Relaxed structures: Cu2SeBr2

Hydrostatic pressure was applied to Cu2SeBr2. The atoms and the lattice relaxed at each pressure.

Cu2SeBr2 (Pmmm), unstable to distortion according to a learned potential, relaxed in r2SCAN+D3(BJ) (VASP):
{"group": "Pmmm", "cell": {"a": 3.733, "b": 3.828, "c": 9.217}, "sites": [["Br", "2q", 0, 0, 0.1958], ["Cu", "2s", 0.5, 0, 0.3508], ["Se", "1h", 0.5, 0.5, 0.5]]}

Cu2SeBr2 (Pmmm), unstable to distortion according to a learned potential, relaxed in LDA (VASP):
{"group": "Pmmm", "cell": {"a": 3.684, "b": 3.82, "c": 8.903}, "sites": [["Br", "2q", 0, 0, 0.1933], ["Cu", "2s", 0.5, 0, 0.351], ["Se", "1h", 0.5, 0.5, 0.5]]}

Cu2SeBr2 (Pmmm), at 1 GPa, relaxed in r2SCAN+D3(BJ) (VASP):
{"group": "Pmmm", "cell": {"a": 3.632, "b": 3.685, "c": 9.237}, "sites": [["Br", "2q", 0, 0, 0.1817], ["Cu", "2r", 0, 0.5, 0.3372], ["Se", "1h", 0.5, 0.5, 0.5]]}

Cu2SeBr2 (Pmmm), at 1 GPa, relaxed in LDA (VASP):
{"group": "Pmmm", "cell": {"a": 3.564, "b": 3.647, "c": 9.014}, "sites": [["Br", "2q", 0, 0, 0.1777], ["Cu", "2r", 0, 0.5, 0.3337], ["Se", "1h", 0.5, 0.5, 0.5]]}

Cu2SeBr2 (Pmmm), at 2 GPa, relaxed in r2SCAN+D3(BJ) (VASP):
{"group": "Pmmm", "cell": {"a": 3.576, "b": 3.638, "c": 9.209}, "sites": [["Br", "2q", 0, 0, 0.1771], ["Cu", "2r", 0, 0.5, 0.3347], ["Se", "1h", 0.5, 0.5, 0.5]]}

Cu2SeBr2 (Pmmm), at 2 GPa, relaxed in LDA (VASP):
{"group": "Pmmm", "cell": {"a": 3.486, "b": 3.595, "c": 9.065}, "sites": [["Br", "2q", 0, 0, 0.1731], ["Cu", "2r", 0, 0.5, 0.3305], ["Se", "1h", 0.5, 0.5, 0.5]]}

Cu2SeBr2 (Pmmm), at 4 GPa, relaxed in r2SCAN+D3(BJ) (VASP):
{"group": "Pmmm", "cell": {"a": 3.448, "b": 3.506, "c": 9.351}, "sites": [["Br", "2q", 0, 0, 0.1691], ["Cu", "2r", 0, 0.5, 0.3306], ["Se", "1h", 0.5, 0.5, 0.5]]}

Cu2SeBr2 (Pmmm), at 4 GPa, relaxed in LDA (VASP) (doubtful: it relaxed to a cell whose proportions differ from the given one's by over 8%):
{"group": "Pmmm", "cell": {"a": 3.245, "b": 3.308, "c": 9.725}, "sites": [["Br", "2q", 0, 0, 0.1634], ["Cu", "2r", 0, 0.5, 0.3276], ["Se", "1h", 0.5, 0.5, 0.5]]}
